Relaxed structures from a DFT study of NO adsorbed on Co(0001)

They can include metastable forms and reference structures, such as a clean host or a free molecule. Learned potentials proposed many of the starting structures, and made any amorphous part.

A slab (Co64NO, net moment 102.5 μB), relaxed in rev-vdW-DF2 with the first 32 atoms held:
66
Lattice="9.913 0 0 -4.9565 8.5849 0 0 0 22.5" pbc="T T F"
Co 0 1.431 6
Co 2.478 1.431 6
Co 4.957 1.431 6
Co 7.435 1.431 6
Co -1.239 3.577 6
Co 1.239 3.577 6
Co 3.717 3.577 6
Co 6.196 3.577 6
Co -2.478 5.723 6
Co 0 5.723 6
Co 2.478 5.723 6
Co 4.957 5.723 6
Co -3.717 7.87 6
Co -1.239 7.87 6
Co 1.239 7.87 6
Co 3.717 7.87 6
Co 1.239 0.715 8.001
Co 3.717 0.715 8.001
Co 6.196 0.715 8.001
Co 8.674 0.715 8.001
Co 0 2.862 8.001
Co 2.478 2.862 8.001
Co 4.957 2.862 8.001
Co 7.435 2.862 8.001
Co -1.239 5.008 8.001
Co 1.239 5.008 8.001
Co 3.717 5.008 8.001
Co 6.196 5.008 8.001
Co -2.478 7.154 8.001
Co 0 7.154 8.001
Co 2.478 7.154 8.001
Co 4.957 7.154 8.001
Co 0.007 1.425 10.036
Co 2.486 1.426 10.035
Co 4.965 1.426 10.035
Co 7.442 1.427 10.035
Co -1.227 3.576 10.042
Co 1.243 3.575 10.043
Co 3.725 3.573 10.035
Co 6.204 3.572 10.035
Co -2.466 5.723 10.043
Co 0.008 5.719 10.047
Co 2.481 5.721 10.043
Co 4.964 5.719 10.035
Co -3.711 7.866 10.038
Co -1.233 7.859 10.043
Co 1.246 7.859 10.042
Co 3.725 7.866 10.036
Co 1.25 0.715 11.979
Co 3.726 0.709 11.973
Co 6.199 0.708 11.973
Co 8.674 0.716 11.978
Co 0.006 2.824 11.974
Co 2.483 2.863 11.973
Co 4.962 2.858 11.973
Co 7.443 2.863 11.973
Co -1.255 4.992 12.049
Co 3.719 5.003 11.973
Co 6.206 5.004 11.973
Co 4.962 7.145 11.979
Co -2.502 7.168 11.975
Co 0.006 7.176 12.049
Co 2.514 7.167 11.974
Co 1.264 4.994 12.051
N 0.004 5.721 13.24
O -0.007 5.728 14.46

A slab (Co64NO, net moment 102.5 μB), relaxed in rev-vdW-DF2 with the first 32 atoms held:
66
Lattice="9.913 0 0 -4.9565 8.5849 0 0 0 22.5" pbc="T T F"
Co 0 1.431 6
Co 2.478 1.431 6
Co 4.957 1.431 6
Co 7.435 1.431 6
Co -1.239 3.577 6
Co 1.239 3.577 6
Co 3.717 3.577 6
Co 6.196 3.577 6
Co -2.478 5.723 6
Co 0 5.723 6
Co 2.478 5.723 6
Co 4.957 5.723 6
Co -3.717 7.87 6
Co -1.239 7.87 6
Co 1.239 7.87 6
Co 3.717 7.87 6
Co 1.239 0.715 8.001
Co 3.717 0.715 8.001
Co 6.196 0.715 8.001
Co 8.674 0.715 8.001
Co 0 2.862 8.001
Co 2.478 2.862 8.001
Co 4.957 2.862 8.001
Co 7.435 2.862 8.001
Co -1.239 5.008 8.001
Co 1.239 5.008 8.001
Co 3.717 5.008 8.001
Co 6.196 5.008 8.001
Co -2.478 7.154 8.001
Co 0 7.154 8.001
Co 2.478 7.154 8.001
Co 4.957 7.154 8.001
Co 0.007 1.426 10.035
Co 2.487 1.426 10.035
Co 4.969 1.43 10.042
Co 7.438 1.429 10.043
Co -1.236 3.575 10.043
Co 1.247 3.572 10.034
Co 3.729 3.576 10.043
Co 6.203 3.572 10.047
Co -2.472 5.712 10.042
Co 0.007 5.72 10.036
Co 2.484 5.72 10.038
Co 4.963 5.713 10.042
Co -3.709 7.864 10.035
Co -1.233 7.865 10.035
Co 1.245 7.864 10.036
Co 3.724 7.864 10.034
Co 1.244 0.712 11.973
Co 3.725 0.716 11.972
Co 6.201 0.678 11.974
Co 8.678 0.716 11.973
Co 4.94 2.845 12.05
Co 7.459 2.847 12.05
Co 0 2.857 11.973
Co 2.488 2.858 11.972
Co -1.205 5.021 11.974
Co 1.244 4.998 11.978
Co 3.692 5.022 11.975
Co 6.201 5.029 12.049
Co -2.476 7.146 11.972
Co 4.964 7.147 11.972
Co -0.001 7.154 11.978
Co 2.488 7.154 11.978
N 6.199 3.575 13.24
O 6.19 3.582 14.46

A slab (Co64NO, net moment 102.7 μB), relaxed in rev-vdW-DF2 with the first 32 atoms held:
66
Lattice="9.913 0 0 -4.9565 8.5849 0 0 0 22.5" pbc="T T F"
Co 0 1.431 6
Co 2.478 1.431 6
Co 4.957 1.431 6
Co 7.435 1.431 6
Co -1.239 3.577 6
Co 1.239 3.577 6
Co 3.717 3.577 6
Co 6.196 3.577 6
Co -2.478 5.723 6
Co 0 5.723 6
Co 2.478 5.723 6
Co 4.957 5.723 6
Co -3.717 7.87 6
Co -1.239 7.87 6
Co 1.239 7.87 6
Co 3.717 7.87 6
Co 1.239 0.715 8.001
Co 3.717 0.715 8.001
Co 6.196 0.715 8.001
Co 8.674 0.715 8.001
Co 0 2.862 8.001
Co 2.478 2.862 8.001
Co 4.957 2.862 8.001
Co 7.435 2.862 8.001
Co -1.239 5.008 8.001
Co 1.239 5.008 8.001
Co 3.717 5.008 8.001
Co 6.196 5.008 8.001
Co -2.478 7.154 8.001
Co 0 7.154 8.001
Co 2.478 7.154 8.001
Co 4.957 7.154 8.001
Co 2.482 1.426 10.028
Co 4.962 1.43 10.041
Co 7.442 1.427 10.029
Co -1.236 3.574 10.028
Co 1.246 3.574 10.028
Co 3.723 3.574 10.04
Co 6.199 3.572 10.041
Co -2.473 5.718 10.028
Co 0.006 5.72 10.036
Co 2.484 5.719 10.028
Co 4.963 5.722 10.029
Co -1.232 7.868 10.028
Co 1.244 7.868 10.028
Co 0.004 1.425 10.056
Co -3.714 7.868 10.057
Co 3.725 7.869 10.056
Co 3.713 0.711 11.973
Co 6.205 0.712 11.974
Co 0.002 2.888 11.967
Co 2.474 2.855 11.972
Co 4.959 2.86 11.982
Co 7.443 2.855 11.974
Co -1.239 5.006 11.97
Co 1.243 5.005 11.97
Co 3.721 5.015 11.972
Co 6.197 5.014 11.973
Co -2.451 7.138 11.967
Co 2.456 7.139 11.966
Co 0.002 7.154 11.97
Co 1.245 0.717 12.071
Co 8.674 0.715 12.072
Co 4.959 7.148 12.071
N 0.002 0 13.298
O -4.936 8.573 14.515

A slab (Co64NO, net moment 102.7 μB), relaxed in rev-vdW-DF2 with the first 32 atoms held:
66
Lattice="9.913 0 0 -4.9565 8.5849 0 0 0 22.5" pbc="T T F"
Co 0 1.431 6
Co 2.478 1.431 6
Co 4.957 1.431 6
Co 7.435 1.431 6
Co -1.239 3.577 6
Co 1.239 3.577 6
Co 3.717 3.577 6
Co 6.196 3.577 6
Co -2.478 5.723 6
Co 0 5.723 6
Co 2.478 5.723 6
Co 4.957 5.723 6
Co -3.717 7.87 6
Co -1.239 7.87 6
Co 1.239 7.87 6
Co 3.717 7.87 6
Co 1.239 0.715 8.001
Co 3.717 0.715 8.001
Co 6.196 0.715 8.001
Co 8.674 0.715 8.001
Co 0 2.862 8.001
Co 2.478 2.862 8.001
Co 4.957 2.862 8.001
Co 7.435 2.862 8.001
Co -1.239 5.008 8.001
Co 1.239 5.008 8.001
Co 3.717 5.008 8.001
Co 6.196 5.008 8.001
Co -2.478 7.154 8.001
Co 0 7.154 8.001
Co 2.478 7.154 8.001
Co 4.957 7.154 8.001
Co 0.009 1.428 10.028
Co 2.484 1.428 10.028
Co -1.233 3.571 10.029
Co 1.247 3.575 10.041
Co 3.726 3.572 10.029
Co -2.47 5.72 10.028
Co 0.007 5.719 10.04
Co 2.484 5.718 10.041
Co 4.962 5.719 10.028
Co -3.71 7.865 10.036
Co -1.232 7.864 10.028
Co 1.247 7.868 10.029
Co 3.724 7.863 10.028
Co 4.965 1.429 10.056
Co 7.44 1.428 10.057
Co 6.202 3.57 10.056
Co 1.244 0.715 11.97
Co 3.698 0.699 11.966
Co 8.703 0.699 11.967
Co -0.002 2.856 11.973
Co 2.49 2.857 11.974
Co -1.241 5 11.972
Co 1.244 5.005 11.982
Co 3.728 5 11.974
Co 6.2 5.033 11.966
Co -2.472 7.15 11.97
Co 0.006 7.16 11.972
Co 2.482 7.159 11.973
Co 4.959 7.151 11.97
Co 6.2 0.708 12.07
Co 4.959 2.86 12.071
Co 7.444 2.861 12.07
N 6.199 2.144 13.298
O 6.215 2.135 14.514
